Relaxed structures: I41/amd Mg2NF(001) on R-3m Ba2NF(10-14)

2 cells of Mg2NF(001) on 1 of Ba2NF(10-14), with [100] along [1-210]; the film is strained by −3.6% and −4.3% in the plane and +3.7% along its normal. The learned potential PET-MAD placed the film on the substrate, for up to three pairs of terminations. DFT then relaxed up to 6 Å on each side of the interface, with the rest of the substrate held and the rest of the film rigid, and the same atoms of each slab alone.

The interface (16 Ba, 24 F, 32 Mg and 24 N atoms), relaxed in r2SCAN+rVV10:
96
Lattice="3.9768 0 0 0 8.0153 0 0 0 56" pbc="T T F"
Ba 0.005 0.511 7.277
Ba 3.97 4.147 7.504
F 2.002 6.34 7.465
N 1.993 2.205 7.626
F 0.005 0.23 10.072
Ba 1.984 2.364 10.168
N 0 4.272 10.188
Ba 1.987 6.12 10.292
Ba 0 4.276 12.991
F 1.988 2.158 13.071
N 1.988 6.165 13.071
Ba 0 0.039 13.151
Ba 1.988 6.249 15.813
N 0 0.123 15.894
F 0 4.131 15.894
Ba 1.988 2.012 15.974
Ba 0 0.207 18.636
N 1.988 2.096 18.717
F 1.988 6.104 18.717
Ba 0 3.985 18.797
F 0 0.061 21.539
Ba 1.988 2.18 21.459
N 0 4.069 21.539
Ba 1.988 5.958 21.62
Ba 0.004 4.123 24.274
N 2.002 5.969 24.363
Ba 0.012 7.874 24.436
F 2.002 1.999 24.469
N 0.023 0.013 27.062
Ba 2.004 6.078 27.124
Ba 2.006 1.821 27.206
F 0.023 3.94 27.216
F 2.012 3.951 29.156
Mg 0.024 7.964 29.197
Mg 0.024 3.96 29.313
F 2.013 7.975 29.603
N 0.026 1.985 29.99
N 0.026 5.935 29.98
Mg 2.014 1.908 30.441
Mg 2.014 6.008 30.41
Mg 0.026 5.945 32.135
Mg 0.026 1.961 32.151
N 2.015 1.948 32.586
N 2.014 5.955 32.576
F 0.026 3.953 32.737
F 0.026 7.961 32.687
Mg 2.015 7.958 33.044
Mg 2.014 3.954 33.05
Mg 2.015 1.949 34.782
Mg 2.015 5.956 34.782
F 0.026 1.949 35.223
N 2.014 3.953 35.196
F 0.026 5.956 35.223
N 2.014 7.96 35.196
Mg 0.026 3.953 35.622
Mg 0.026 7.96 35.622
Mg 2.014 3.952 37.369
Mg 2.014 7.96 37.369
F 2.014 1.948 37.767
N 0.026 3.953 37.796
F 2.014 5.956 37.767
N 0.026 7.96 37.796
Mg 0.026 1.949 38.209
Mg 0.026 5.956 38.209
Mg 0.026 3.952 39.958
Mg 0.026 7.96 39.958
N 0.026 1.949 40.373
F 2.015 3.952 40.399
N 0.026 5.956 40.373
F 2.015 7.96 40.399
Mg 2.014 1.949 40.799
Mg 2.014 5.956 40.799
Mg 0.026 1.949 42.545
Mg 0.026 5.956 42.545
F 0.026 3.952 42.943
F 0.026 7.96 42.943
N 2.014 1.949 42.972
N 2.014 5.956 42.972
Mg 2.014 3.953 43.385
Mg 2.014 7.96 43.385
Mg 2.014 1.947 45.113
Mg 2.014 5.955 45.113
F 0.023 1.949 45.452
F 0.023 5.957 45.452
N 2.013 3.951 45.565
N 2.013 7.959 45.565
Mg 0.024 3.952 45.99
Mg 0.024 7.959 45.99
Mg 2.012 3.95 47.838
Mg 2.012 7.958 47.838
N 0.023 3.95 48.093
N 0.023 7.958 48.093
Mg 0.022 1.946 48.617
Mg 0.022 5.954 48.617
F 2.011 1.946 48.755
F 2.011 5.953 48.755

The strained slab of I41/amd Mg2NF(001) alone (16 F, 32 Mg and 16 N atoms), relaxed in r2SCAN+rVV10:
64
Lattice="3.9768 0 0 0 8.0153 0 0 0 33.6" pbc="T T F"
F 2.022 3.939 7.138
F 2.022 7.947 7.138
Mg 0.033 3.938 7.266
Mg 0.033 7.946 7.266
N 0.032 1.935 7.771
N 0.032 5.942 7.771
Mg 2.02 1.934 8.044
Mg 2.02 5.942 8.044
Mg 0.032 1.936 9.884
Mg 0.032 5.943 9.884
N 2.021 1.936 10.3
N 2.021 5.943 10.3
F 0.033 3.939 10.395
F 0.033 7.947 10.395
Mg 2.021 3.939 10.763
Mg 2.021 7.947 10.763
Mg 2.022 1.936 12.496
Mg 2.022 5.943 12.496
F 0.034 1.936 12.937
N 2.022 3.94 12.911
F 0.034 5.943 12.937
N 2.022 7.947 12.911
Mg 0.034 3.94 13.337
Mg 0.034 7.947 13.337
Mg 2.022 3.939 15.083
Mg 2.022 7.947 15.083
F 2.022 1.935 15.482
N 0.033 3.94 15.51
F 2.022 5.943 15.482
N 0.033 7.947 15.51
Mg 0.033 1.936 15.923
Mg 0.033 5.944 15.923
Mg 0.034 3.939 17.673
Mg 0.034 7.947 17.673
N 0.033 1.936 18.087
F 2.022 3.939 18.113
N 0.033 5.944 18.087
F 2.022 7.947 18.113
Mg 2.022 1.936 18.513
Mg 2.022 5.943 18.513
Mg 0.034 1.936 20.26
Mg 0.034 5.943 20.26
N 2.022 1.936 20.687
F 0.033 3.939 20.658
N 2.022 5.944 20.687
F 0.033 7.947 20.658
Mg 2.022 3.94 21.1
Mg 2.022 7.947 21.1
Mg 2.021 1.934 22.827
Mg 2.021 5.942 22.827
F 0.03 1.936 23.167
F 0.03 5.944 23.167
N 2.021 3.938 23.279
N 2.021 7.946 23.279
Mg 0.031 3.939 23.704
Mg 0.031 7.946 23.704
Mg 2.02 3.937 25.552
Mg 2.02 7.945 25.552
N 0.03 3.937 25.807
N 0.03 7.945 25.807
Mg 0.03 1.933 26.331
Mg 0.03 5.941 26.331
F 2.019 1.933 26.47
F 2.019 5.941 26.47
